Relaxed surfaces of Cs2BaO2 (R-3m)

Miller indices refer to the conventional cell with roughly a = 4.1 Å, c = 28.7 Å. A slab's termination, or an adsorbate's site, needn't be the most stable one. Unless it was free, the lattice is the bulk crystal's, which may come from another functional.

A (0001) slab (2 Ba, 4 Cs and 4 O atoms), relaxed in r2SCAN+rVV10:
10
Lattice="3.9769 0 0 -1.9885 3.4441 0 0 0 32.6326" pbc="T T F"
Cs 0 0 8.18
O 1.988 1.148 9.784
Ba 0 2.296 11.331
O 0 0 12.879
Cs 1.988 1.148 14.478
Cs 0 2.296 18.155
O 0 0 19.754
Ba 1.988 1.148 21.302
O 0 2.296 22.848
Cs 0 0 24.452
